Relaxed structures: Ni2Si on In2AsP(110)

The contact is strained to fit the semiconductor's face, in one or more orientations, and the learned potential PET-MAD chose the terminations. DFT then relaxed each cell, with the semiconductor's middle held.

A periodic cell with two interfaces (As24In51Ni84P28Si40), relaxed in r2SCAN:
227
Lattice="8.4958 0 0 0 12.0019 0 -2.9088 -1.8642 40.4237" pbc="T T T"
In 0 0.047 1.062
In 4.248 0.047 1.062
P 2.124 1.5 1.062
P 6.372 1.5 1.062
In 0 6.048 1.062
In 4.248 6.048 1.062
P 2.124 7.501 1.062
P 6.372 7.501 1.062
In 2.124 2.953 3.186
In 6.372 2.953 3.186
As 0 4.501 3.186
As 4.248 4.501 3.186
In 2.124 8.954 3.186
In 6.372 8.954 3.186
As 0 10.502 3.186
As 4.248 10.502 3.186
In 0 0.047 5.309
In 4.248 0.047 5.309
P 2.124 1.5 5.309
P 6.372 1.5 5.309
In 0 6.048 5.309
In 4.248 6.048 5.309
P 2.124 7.501 5.309
P 6.372 7.501 5.309
In 2.117 2.946 7.436
In 6.372 2.949 7.439
As 0 4.478 7.436
As 4.239 4.471 7.413
In 6.378 8.992 7.409
As 0.014 10.532 7.428
As 4.228 10.518 7.444
In 2.11 8.939 7.463
P 6.394 7.376 9.381
In 0.025 0.153 9.506
In 4.233 6.051 9.507
P 2.084 7.422 9.542
In 4.22 0.113 9.55
P 6.366 1.533 9.604
P 2.126 1.613 9.652
In -0.004 5.905 9.655
As 0.022 10.31 11.344
In 6.349 8.767 11.47
As 4.198 10.297 11.463
In 6.419 3.07 11.689
In 2.09 3.24 11.709
As 4.311 4.659 11.718
In 2.092 8.677 11.802
As -0.067 4.753 12.04
In -0.548 11.047 13.694
P 7.041 8.002 13.827
In 4.622 11.293 13.769
Ni -0.185 6.28 13.892
P 5.939 1.832 14.026
P 1.708 7.397 14.063
P 2.475 2.424 14.166
In 4.55 5.461 14.244
Ni 4.165 1.42 15.439
Ni 6.385 0.007 15.538
Ni 6.278 6.917 15.531
Si 1.762 9.171 15.489
Ni 6.891 9.449 15.526
Si 1.877 0.763 15.608
Si -1.001 2.001 15.641
Ni 0.934 2.959 15.642
Ni 5.801 3.495 15.608
Si -0.866 4.927 15.574
Ni 3.307 7.185 15.624
Ni 3.24 3.771 15.712
Ni 1.423 5.531 15.704
Si 4.667 8.917 15.655
Ni 3.326 10.823 15.786
Ni 0.586 11.03 15.824
Si 4.347 0.117 17.431
Ni 0.148 1.039 17.379
Ni 5.899 5.169 17.443
Si 1.716 7.114 17.413
Si 7.108 8.081 17.402
Si -1.078 11.001 17.406
Ni 6.083 1.586 17.454
Ni 2.594 1.935 17.474
Si 4.51 3.25 17.482
Ni -0.707 3.497 17.469
Si 1.61 4.084 17.479
Ni 3.361 5.497 17.474
Ni -0.298 6.089 17.488
Ni 3.002 9.045 17.504
Ni 0.52 9.279 17.469
Ni 5.36 10.065 17.487
Ni 4.903 7.454 17.551
Ni 2.07 -0.588 17.724
Ni 0.148 -0.639 19.331
Ni 6.139 -0.205 19.28
Si -1.024 1.71 19.302
Ni 0.903 2.905 19.308
Ni 5.858 3.357 19.318
Si -0.948 4.863 19.323
Ni 1.341 5.41 19.345
Si 4.637 5.713 19.32
Ni 6.563 6.918 19.334
Ni 3.009 7.331 19.336
Si 4.739 8.833 19.348
Ni 7.039 9.42 19.323
Si 1.873 0.876 19.387
Ni 4.199 1.425 19.358
Ni 3.279 3.776 19.365
Ni 0.458 7.749 19.375
Si 1.776 9.721 19.367
Ni 3.779 10.88 19.359
Si -1.151 -0.851 21.194
Ni 2.117 -0.548 21.207
Si 4.407 0.06 21.215
Ni 0.191 1.085 21.216
Ni 6.16 1.5 21.182
Ni 2.555 1.999 21.229
Si 4.538 3.102 21.19
Ni -0.71 3.453 21.186
Si 1.567 4.05 21.2
Ni 5.846 5.073 21.176
Ni 3.302 5.532 21.18
Ni -0.28 6.008 21.189
Si 1.695 7.134 21.208
Ni 4.947 7.46 21.209
Si -1.255 8.07 21.19
Ni 3.019 9.088 21.214
Ni 0.476 9.536 21.23
Ni 5.389 10.007 21.201
Ni 3.298 3.801 23.031
Si -0.906 4.832 23.026
Ni 1.386 5.434 23.044
Si 4.623 5.736 23.033
Ni 6.6 6.869 23.029
Ni 0.187 -0.678 23.083
Ni 6.124 -0.226 23.07
Si 1.902 0.799 23.103
Ni 4.182 1.417 23.085
Si -1.041 1.721 23.066
Ni 0.933 2.875 23.073
Ni 5.836 3.346 23.051
Ni 3.016 7.366 23.074
Ni 0.468 7.787 23.07
Si 4.705 8.869 23.064
Ni -1.493 9.41 23.058
Si 1.815 9.714 23.116
Ni 3.721 10.924 23.103
Ni -0.737 3.435 24.802
Ni 5.903 5.119 24.84
Ni 4.966 7.429 24.837
Si -1.104 -0.936 24.935
Ni 0.143 1.061 24.945
Ni 6.125 1.517 24.913
Ni 2.512 1.994 24.941
Si 4.461 3.105 24.887
Si 1.573 4.124 24.947
Ni 3.327 5.533 24.922
Ni -0.184 5.908 24.943
Si 1.72 7.198 24.945
Si -1.204 8.008 24.88
Ni 5.374 10.01 24.918
Ni 2.127 -0.535 25.016
Si 4.388 0.043 24.995
Ni 3.063 9.115 24.996
Ni 0.54 9.488 24.981
Ni 0.789 2.834 26.622
Ni 5.902 3.397 26.569
Ni 6.19 -0.212 26.709
Ni 6.553 6.901 26.737
Ni 0.385 7.717 26.691
Si 4.859 8.667 26.734
Ni -1.429 9.397 26.659
Ni 0.26 -0.728 26.792
Ni 4.187 1.421 26.804
Ni 3.286 3.837 26.769
Si -0.883 4.725 26.807
Si 4.72 5.68 26.76
Ni 3.032 7.339 26.811
Si 1.855 0.874 26.902
Si -1.135 1.734 26.937
Ni 3.887 10.759 26.922
Ni 1.342 5.437 27.066
In 1.767 9.519 27.821
P -0.404 6.424 28.263
P -0.872 -0.019 28.519
P 3.405 0.212 28.522
P 3.197 5.808 28.461
In 4.928 3.077 28.733
In 1.562 3.516 28.808
In 5.653 10.265 28.824
As 1.432 8.878 30.592
In 3.387 7.129 30.761
In -0.617 7.236 30.751
As 5.6 8.606 30.833
In -0.81 1.03 30.873
In 3.412 0.919 31.032
As 1.329 2.539 31.131
As 5.519 2.51 31.135
P -0.764 5.736 32.902
P 3.463 5.706 32.943
In 1.325 10.094 32.927
P -0.774 -0.414 33
In 5.599 4.297 33.048
In 5.619 10.127 32.979
P 3.459 -0.503 33.102
In 1.341 4.287 33.076
In -0.785 1.089 35.114
In 3.463 1.089 35.114
As 1.339 2.637 35.114
As 5.587 2.637 35.114
In -0.785 7.09 35.114
In 3.463 7.09 35.114
As 1.339 8.638 35.114
As 5.587 8.638 35.114
P -0.785 -0.364 37.238
P 3.463 -0.364 37.238
In 1.339 4.184 37.238
In 5.587 4.184 37.238
P -0.785 5.637 37.238
P 3.463 5.637 37.238
In 1.339 10.185 37.238
In 5.587 10.185 37.238
In -0.785 1.089 39.362
In 3.463 1.089 39.362
As 1.339 2.637 39.362
As 5.587 2.637 39.362
In -0.785 7.09 39.362
In 3.463 7.09 39.362
As 1.339 8.638 39.362
As 5.587 8.638 39.362

A periodic cell with two interfaces (As20In37Ni73P18Si32), relaxed in r2SCAN:
180
Lattice="4.2479 6.001 0 -8.4958 6.001 0 1.3056 -1.4567 40.9796" pbc="T T T"
In 0 0.047 1.062
P -2.124 1.5 1.062
In -4.248 6.048 1.062
In 0 6.048 1.062
P -6.372 7.501 1.062
P -2.124 7.501 1.062
In -2.124 2.953 3.185
In 2.124 2.953 3.185
As -4.248 4.501 3.185
As 0 4.501 3.185
In -2.124 8.954 3.185
As -4.248 10.502 3.185
In 0 0.047 5.309
P -2.124 1.5 5.309
In -4.248 6.048 5.309
In 0 6.048 5.309
P -6.372 7.501 5.309
P -2.124 7.501 5.309
As -0.023 4.402 7.331
In -2.156 9.03 7.348
In 2.173 2.998 7.413
As -4.239 4.487 7.408
In -2.161 2.885 7.47
As -4.244 10.624 7.579
P -2.024 7.386 9.288
In -4.26 6.136 9.431
In 0.08 5.849 9.476
P -2.22 1.513 9.642
P -6.321 7.638 9.583
In 0.024 0.218 9.803
In -2.301 8.747 11.38
As 0.471 4.291 11.642
As -4.697 4.704 11.654
In -3.132 2.314 12.002
In -5.894 8.378 12.088
Ni -3.606 6.69 12.353
As -3.802 11.438 12.476
As -1.612 5.54 12.642
Ni -1.135 3.318 13.258
Ni -5.851 5.961 13.307
Ni 0.621 5.997 13.319
Ni -3.729 9.167 13.353
Ni 2.799 4.74 13.845
Ni 0.562 1.486 13.901
Ni -3.654 4.701 14.022
Ni -1.652 7.586 14.022
Si -1.629 0.989 14.233
Si 0.751 3.811 14.488
Si -3.874 7.011 14.531
Si -1.549 9.835 14.474
Ni 0.762 8.265 14.713
Ni -5.734 8.322 14.822
Ni -1.233 5.18 14.941
Ni -3.415 11.184 14.89
Ni -0.955 2.686 15.653
Ni -5.304 5.743 15.744
Ni 1.245 5.736 15.689
Ni -3.185 8.791 15.751
Si 3.46 4.113 16.029
Si 1.356 1.052 16.064
Si -2.792 3.995 16.061
Si -0.633 7.023 16.051
Ni -2.895 6.333 16.595
Ni -0.763 9.32 16.634
Ni -0.758 0.349 16.659
Ni 1.337 3.338 16.72
Ni -2.9 1.85 17.335
Ni -7.142 4.83 17.414
Ni -0.756 4.819 17.389
Ni -5.031 7.837 17.364
Si -0.705 2.528 17.889
Si -4.954 5.535 17.921
Si 1.415 5.55 17.914
Si -2.821 8.527 17.912
Ni 1.142 1.239 18.301
Ni -3.106 4.239 18.279
Ni 3.253 4.236 18.282
Ni -0.973 7.224 18.279
Ni -1.327 0.73 19.146
Ni -5.538 3.696 19.147
Ni -3.423 6.709 19.123
Ni 0.8 3.718 19.175
Si 0.519 -0.582 19.505
Si -3.691 2.394 19.491
Si 2.661 2.413 19.508
Si -1.582 5.409 19.506
Ni -1.523 3.116 20.05
Ni -5.774 6.113 20.049
Ni -3.648 9.117 20.036
Ni 0.605 6.109 20.071
Ni 0.6 1.608 20.81
Ni -3.647 4.619 20.806
Ni 2.732 4.621 20.788
Ni -1.528 7.608 20.828
Si -3.75 6.934 21.32
Si -1.57 0.896 21.369
Si -5.849 3.916 21.354
Si 0.595 3.878 21.408
Ni -3.421 2.198 21.707
Ni -7.696 5.228 21.715
Ni -1.263 5.186 21.698
Ni -5.592 8.238 21.745
Ni -0.965 2.722 22.579
Ni -5.243 5.745 22.563
Ni 1.193 5.706 22.62
Ni -3.155 8.753 22.55
Si -2.822 4.023 22.912
Si 3.502 4.061 22.947
Si -0.664 7.013 22.945
Si 1.418 1.047 22.977
Ni -2.866 6.326 23.4
Ni -0.748 0.351 23.508
Ni -5.033 3.314 23.473
Ni 1.337 3.331 23.599
Ni -2.881 1.834 24.22
Ni -7.135 4.829 24.173
Ni -0.766 4.827 24.168
Ni -5.023 7.817 24.301
Si -2.797 8.498 24.737
Si -0.732 2.571 24.823
Si -4.914 5.488 24.771
Si 1.336 5.607 24.911
Ni -3.061 4.177 25.112
Ni 3.234 4.302 25.121
Ni 1.104 1.245 25.17
Ni -0.906 7.194 25.162
Ni -3.273 6.613 25.864
Ni -1.274 0.726 25.985
Ni -5.715 3.759 26.031
Ni 0.608 3.857 26.156
Si 0.705 -0.726 26.386
Si -1.413 5.267 26.401
Si -3.833 2.483 26.504
Si 2.507 2.603 26.453
Ni -5.64 6.372 26.839
Ni -3.76 8.906 26.862
Ni -1.668 3.012 27.02
Ni 0.745 6.307 27.218
Ni -3.76 4.692 27.387
Ni 2.933 4.757 27.497
Ni 0.621 1.49 27.575
Ni -1.542 7.4 27.574
P -3.685 6.868 28.017
P -1.515 1.016 28.172
In -1.674 9.783 28.692
In 0.913 3.894 28.843
As -6.501 6.434 29.129
P -0.583 6.229 29.201
In -2.366 4.269 29.363
In 3.887 5.012 29.838
As -2.954 9.028 31.212
In -5.169 7.518 31.292
As 1.206 3.124 31.408
In -0.729 7.481 31.428
In -0.752 1.308 31.533
As -2.82 2.979 31.567
P -5.1 6.07 33.467
In -2.915 10.498 33.471
In -2.959 4.642 33.575
In 1.276 4.616 33.568
P -0.83 6.071 33.565
P 3.458 5.945 33.687
In -0.818 1.496 35.67
As -2.942 3.044 35.67
As 1.306 3.044 35.67
In -5.066 7.497 35.67
In -0.818 7.497 35.67
As -2.942 9.045 35.67
In -7.19 4.591 37.794
In -2.942 4.591 37.794
In 1.306 4.591 37.794
P -5.066 6.045 37.794
P -0.818 6.045 37.794
P 3.43 6.045 37.794
In -0.818 1.496 39.918
As -2.942 3.044 39.918
As 1.306 3.044 39.918
In -5.066 7.497 39.918
In -0.818 7.497 39.918
As -2.942 9.045 39.918

A periodic cell with two interfaces (As12In26Ni55P16Si24), relaxed in r2SCAN:
133
Lattice="0 6.001 0 -8.4958 0 0 4.2066 -0.3252 43.9647" pbc="T T T"
In -4.248 0.047 1.062
In 0 0.047 1.062
P -6.372 1.5 1.062
P -2.124 1.5 1.062
In -6.372 2.953 3.186
In -2.124 2.953 3.186
As -4.248 4.501 3.186
As 0 4.501 3.186
In -4.248 0.047 5.309
In 0 0.047 5.309
P -6.372 1.5 5.309
P -2.124 1.5 5.309
In -6.379 2.973 7.426
In -2.123 2.954 7.427
As -4.244 4.491 7.424
As -0.009 4.513 7.421
In -4.257 0.073 9.501
In 0.017 0.137 9.487
P -6.343 1.521 9.557
P -2.146 1.511 9.568
As 0.036 4.341 11.363
In -2.226 3.049 11.623
As -4.343 4.6 11.665
In -6.323 2.814 11.797
In 0.477 5.126 13.731
P -2.28 2.703 14.221
In -4.212 5.204 14.213
P -6.362 2.509 14.497
P -1.163 0.879 14.907
Ni -0.02 2.977 15.2
Ni -4.285 2.825 15.348
Ni 1.065 0.811 15.504
Ni -1.934 4.528 15.513
Ni -6.295 4.526 15.585
Ni -3.187 0.745 15.997
Si -5.393 0.662 16.481
Si 0.225 4.66 16.754
Si -2.474 2.764 16.888
Ni -1.026 0.735 17.101
Ni -6.763 2.654 17.084
Ni -4.017 4.679 17.085
Ni 1.363 0.25 17.947
Ni -4.392 2.205 17.917
Ni -1.559 4.395 18.088
Si -2.874 0.194 18.346
Si -5.673 4.088 18.413
Si 0.08 2.095 18.477
Ni -4.984 0.126 19.109
Ni -2.102 2.186 19.107
Ni 0.685 4.159 19.107
Ni -0.72 0.18 19.667
Ni -6.372 2.154 19.689
Ni -3.564 4.157 19.655
Si 1.432 0.112 20.332
Si -4.219 2.114 20.311
Si -1.411 4.148 20.396
Ni -2.926 0.276 20.735
Ni -0.085 2.286 20.788
Ni -5.759 4.27 20.77
Ni -5.292 0.622 21.66
Ni -2.459 2.608 21.665
Ni 0.386 4.622 21.679
Si -1.14 0.753 22.038
Si -3.97 4.759 22.025
Si 1.693 2.761 22.067
Ni -4.659 2.733 22.749
Ni 1.004 0.733 22.768
Ni -1.828 4.734 22.76
Ni -3.241 0.735 23.29
Ni -0.412 2.739 23.331
Ni -6.078 4.735 23.321
Si -5.387 0.762 24.033
Si -2.561 2.764 24.023
Si 0.279 4.764 24.041
Ni -1.026 0.629 24.405
Ni 1.793 2.606 24.419
Ni -3.865 4.622 24.383
Ni 1.328 0.267 25.345
Ni -4.339 2.292 25.318
Ni -1.498 4.28 25.315
Si -2.82 0.147 25.671
Si -5.658 4.146 25.683
Si 0.04 2.116 25.762
Ni -4.964 0.182 26.401
Ni -2.116 2.168 26.383
Ni 0.696 4.156 26.44
Ni -3.521 4.191 26.914
Ni -0.725 0.133 26.971
Ni 2.133 2.148 27.007
Si -4.203 2.2 27.679
Si -1.395 4.095 27.706
Si 1.392 0.144 27.762
Ni -2.919 0.322 28.001
Ni -5.773 4.317 27.986
Ni -0.071 2.215 28.139
Ni -5.241 0.69 28.946
Ni -2.403 2.564 28.979
Ni 0.297 4.607 29.061
Si -3.895 4.685 29.212
Si -1.107 0.503 29.426
Si 1.799 2.779 29.387
Ni 1.095 0.703 30.145
Ni -4.378 2.781 30.42
Ni -3.138 0.686 30.541
Ni -1.983 4.483 30.454
Ni 2.534 4.718 30.456
Ni -0.404 2.566 30.608
P -5.32 0.807 31.183
P -2.341 2.471 31.599
Ni 2.005 2.511 31.731
In 0.29 4.778 31.928
In -3.939 4.768 32.219
P 0.26 1.416 32.335
In -2.035 2.543 34.321
In 2.015 2.611 34.378
As -0.039 4.236 34.501
As -4.241 4.013 34.637
P -2.147 1.184 36.521
P 2.095 1.18 36.522
In -4.269 -0.233 36.566
In -0.034 -0.222 36.581
In -2.165 2.628 38.656
In 2.083 2.628 38.656
As -4.289 4.176 38.656
As -0.041 4.176 38.656
In -4.289 -0.278 40.779
In -0.041 -0.278 40.779
P -2.165 1.175 40.779
P 2.083 1.175 40.779
In -2.165 2.628 42.903
In 2.083 2.628 42.903
As -4.289 4.176 42.903
As -0.041 4.176 42.903

A periodic cell with two interfaces (As18In36Ni72P18Si36), relaxed in r2SCAN:
180
Lattice="4.2479 6.001 0 -8.4958 6.001 0 0.1747 3.6175 40.7622" pbc="T T T"
In -4.248 6.048 1.062
In 0 6.048 1.062
P -6.372 7.501 1.062
P -2.124 7.501 1.062
P 2.124 7.501 1.062
In -4.248 12.049 1.062
In -2.124 2.953 3.186
As -4.248 4.501 3.186
As 0 4.501 3.186
In -6.372 8.954 3.186
In -2.124 8.954 3.186
As -4.248 10.502 3.186
In -4.248 6.048 5.309
In 0 6.048 5.309
P -6.372 7.501 5.309
P -2.124 7.501 5.309
P 2.124 7.501 5.309
In -4.248 12.049 5.309
In -2.151 2.968 7.375
As -0.021 4.466 7.415
In -6.364 8.97 7.417
In -2.102 8.955 7.431
As -4.219 10.487 7.433
As -4.247 4.527 7.465
P 2.064 7.316 9.286
In -4.196 12.072 9.528
In -0.052 5.902 9.61
In -4.255 6.1 9.574
P -2.094 7.509 9.577
P -6.362 7.564 9.555
In 2.145 8.427 11.52
As -0.624 4.573 11.832
In -1.764 8.667 11.807
In -6.072 8.664 11.888
As -4.59 11.015 11.924
As -4.483 5.075 12.061
Ni -2.571 10.703 13.151
Ni 3.049 6.775 13.304
Ni 0.363 8.911 13.322
Ni 0.369 3.063 13.447
Ni -2.396 5.101 13.392
Ni -5.207 6.822 13.636
Si 1.675 4.875 13.949
Si -1.036 6.836 13.936
Si -3.895 8.744 13.938
Si -7.502 6.854 13.97
Si -1.799 2.877 14.398
Si -4.487 4.85 14.617
Ni -4.585 10.858 14.603
Ni 1.063 6.915 14.694
Ni -1.723 8.897 14.678
Ni -6.137 8.72 15.058
Ni -0.514 4.749 15.157
Ni -3.188 6.758 15.17
Ni -2.23 11.431 15.588
Ni 3.559 7.235 15.686
Ni 0.591 9.135 15.808
Ni 1.973 5.126 16.232
Ni -3.682 9.142 16.22
Ni -0.894 7.094 16.292
Si 0.625 3.214 16.449
Si -5.064 7.231 16.448
Si -2.261 5.18 16.513
Si -4.322 11.237 16.83
Si -1.539 9.192 16.924
Si 1.31 7.168 16.956
Ni -1.549 3.111 17.07
Ni -4.435 5.145 17.102
Ni -7.215 7.17 17.17
Ni -5.702 9.249 17.636
Ni -0.081 5.216 17.665
Ni -2.944 7.252 17.675
Ni -2.538 10.788 18.145
Ni 3.156 6.774 18.196
Ni 0.301 8.79 18.221
Ni 0.38 2.899 18.743
Ni -2.458 4.869 18.76
Ni -5.286 6.87 18.789
Si 1.754 4.821 18.924
Si -1.086 6.809 18.937
Si -3.942 8.791 19.003
Si 2.454 8.801 19.338
Si -0.379 10.79 19.414
Si -3.219 12.825 19.426
Ni 1.085 6.881 19.594
Ni -1.764 8.868 19.584
Ni -4.573 10.879 19.57
Ni -0.406 4.762 20.164
Ni -3.189 6.754 20.16
Ni -6.106 8.808 20.153
Ni 3.427 7.274 20.697
Ni 0.674 9.189 20.697
Ni -2.226 11.204 20.671
Ni 1.961 5.135 21.192
Ni -0.833 7.115 21.25
Si -5.063 7.217 21.346
Ni -3.711 9.141 21.271
Si 0.599 3.227 21.526
Si -2.167 5.201 21.511
Si -4.38 11.223 21.833
Si 1.322 7.173 21.94
Si -1.511 9.187 21.871
Ni -4.371 5.128 21.955
Ni -7.245 7.146 22.034
Ni 2.686 9.123 22.188
Ni -2.9 7.253 22.65
Ni -0.001 5.213 22.711
Ni -5.775 9.322 22.713
Ni 3.173 6.751 23.187
Ni 0.304 8.788 23.199
Ni -2.602 10.725 23.154
Ni -5.311 6.853 23.542
Ni 0.39 2.811 23.839
Ni -2.492 4.909 23.765
Si -1.116 6.794 23.948
Si -3.944 8.779 23.98
Si 1.697 4.692 24.232
Si -0.457 10.823 24.185
Si -3.172 12.727 24.359
Ni 1.092 6.864 24.538
Si 2.416 8.822 24.49
Ni -1.759 8.883 24.598
Ni -4.614 10.838 24.634
Ni -0.461 4.785 25.188
Ni -3.486 6.779 25.186
Ni -5.926 8.464 25.242
Ni 3.522 7.185 25.677
Ni 0.568 9.547 25.735
Ni -2.058 11.26 25.696
Ni -0.793 7.196 26.154
Si -7.806 9.147 26.276
Ni -3.623 9.183 26.268
Si -2.302 5.302 26.464
Ni 1.809 5.388 26.467
Si 1.331 7.494 26.829
Si -4.366 11.275 26.869
Si -4.934 7.383 27.047
Si -1.443 9.226 26.958
Ni 2.775 9.199 26.953
Ni -2.954 13.077 27.267
Ni -2.744 7.262 27.612
Ni -5.762 9.468 27.603
Ni -0.276 11.182 27.613
Ni -0.409 5.351 27.818
P 1.697 5.103 28.755
P -2.147 11.626 28.817
In 0.911 9.25 28.926
In 0.255 2.915 28.969
P -2.284 5.639 29.014
In -3.579 9.394 29.035
In 2.221 6.355 31.037
As 0.224 8.094 31.183
In -1.902 12.597 31.178
In -1.993 6.683 31.327
As -4.09 8.238 31.319
As -4.168 13.945 31.335
In 0.155 3.656 33.334
In 0.202 9.653 33.313
P -6.237 11.11 33.31
P -1.902 11.138 33.315
P -1.942 5.119 33.351
In -4.069 9.759 33.405
In -1.949 6.57 35.453
In 2.299 6.57 35.453
As -4.073 8.119 35.453
As 0.175 8.119 35.453
In -1.949 12.571 35.453
As -4.073 14.12 35.453
In 0.175 3.665 37.577
P -1.949 5.118 37.577
In -4.073 9.666 37.577
In 0.175 9.666 37.577
P -6.197 11.119 37.577
P -1.949 11.119 37.577
In -1.949 6.57 39.7
In 2.299 6.57 39.7
As -4.073 8.119 39.7
As 0.175 8.119 39.7
In -1.949 12.571 39.7
As -4.073 14.12 39.7
